Relaxed crystal structures

Co3N (P6322), relaxed in r2SCAN:
{"group": "P6_322", "cell": {"a": 4.538, "c": 4.339}, "sites": [["Co", "6g", 0.3263, 0, 0], ["N", "2c", "1/3", "2/3", 0.25]]}

Fe2Co2N (P4/mmm), relaxed in PBE:
{"group": "P4/mmm", "cell": {"a": 3.777, "c": 3.687}, "sites": [["Co", "1a", 0, 0, 0], ["Co", "1c", 0.5, 0.5, 0], ["Fe", "2e", 0, 0.5, 0.5], ["N", "1d", 0.5, 0.5, 0.5]]}

Mn2Co2N (P4/mmm), relaxed in r2SCAN:
{"group": "P4/mmm", "cell": {"a": 4.002, "c": 3.559}, "sites": [["Co", "1a", 0, 0, 0], ["Co", "1c", 0.5, 0.5, 0], ["Mn", "2e", 0, 0.5, 0.5], ["N", "1d", 0.5, 0.5, 0.5]]}

FeCo2PdN (P4/mmm), relaxed in r2SCAN:
{"group": "P4/mmm", "cell": {"a": 3.768, "c": 3.888}, "sites": [["Pd", "1a", 0, 0, 0], ["Fe", "1c", 0.5, 0.5, 0], ["Co", "2e", 0, 0.5, 0.5], ["N", "1d", 0.5, 0.5, 0.5]]}

MnCo2PdN (P4/mmm), relaxed in r2SCAN:
{"group": "P4/mmm", "cell": {"a": 3.766, "c": 4.012}, "sites": [["Pd", "1a", 0, 0, 0], ["Mn", "1c", 0.5, 0.5, 0], ["Co", "2e", 0, 0.5, 0.5], ["N", "1d", 0.5, 0.5, 0.5]]}

MnCo2PtN (P4/mmm), relaxed in r2SCAN:
{"group": "P4/mmm", "cell": {"a": 3.78, "c": 3.976}, "sites": [["Pt", "1a", 0, 0, 0], ["Mn", "1c", 0.5, 0.5, 0], ["Co", "2e", 0, 0.5, 0.5], ["N", "1d", 0.5, 0.5, 0.5]]}

MnCo2PdN (P4/mmm), relaxed in PBE:
{"group": "P4/mmm", "cell": {"a": 3.792, "c": 3.948}, "sites": [["Pd", "1a", 0, 0, 0], ["Mn", "1c", 0.5, 0.5, 0], ["Co", "2e", 0, 0.5, 0.5], ["N", "1d", 0.5, 0.5, 0.5]]}

MnCo2PdN (P42/mmc), relaxed in r2SCAN:
{"group": "P4_2/mmc", "cell": {"a": 3.905, "c": 7.487}, "sites": [["N", "2a", 0, 0, 0], ["Mn", "2c", 0, 0.5, 0], ["Co", "2d", 0, 0.5, 0.5], ["Co", "2e", 0, 0, 0.25], ["Pd", "2f", 0.5, 0.5, 0.25]]}

MnCo2PdN (P4mm), relaxed in r2SCAN:
{"group": "P4mm", "cell": {"a": 2.778, "c": 7.458}, "sites": [["Mn", "1a", 0, 0, 0], ["Co", "1b", 0.5, 0.5, 0.2529], ["Co", "1b", 0.5, 0.5, 0.7199], ["Pd", "1a", 0, 0, 0.4855], ["N", "1b", 0.5, 0.5, 0.9708]]}
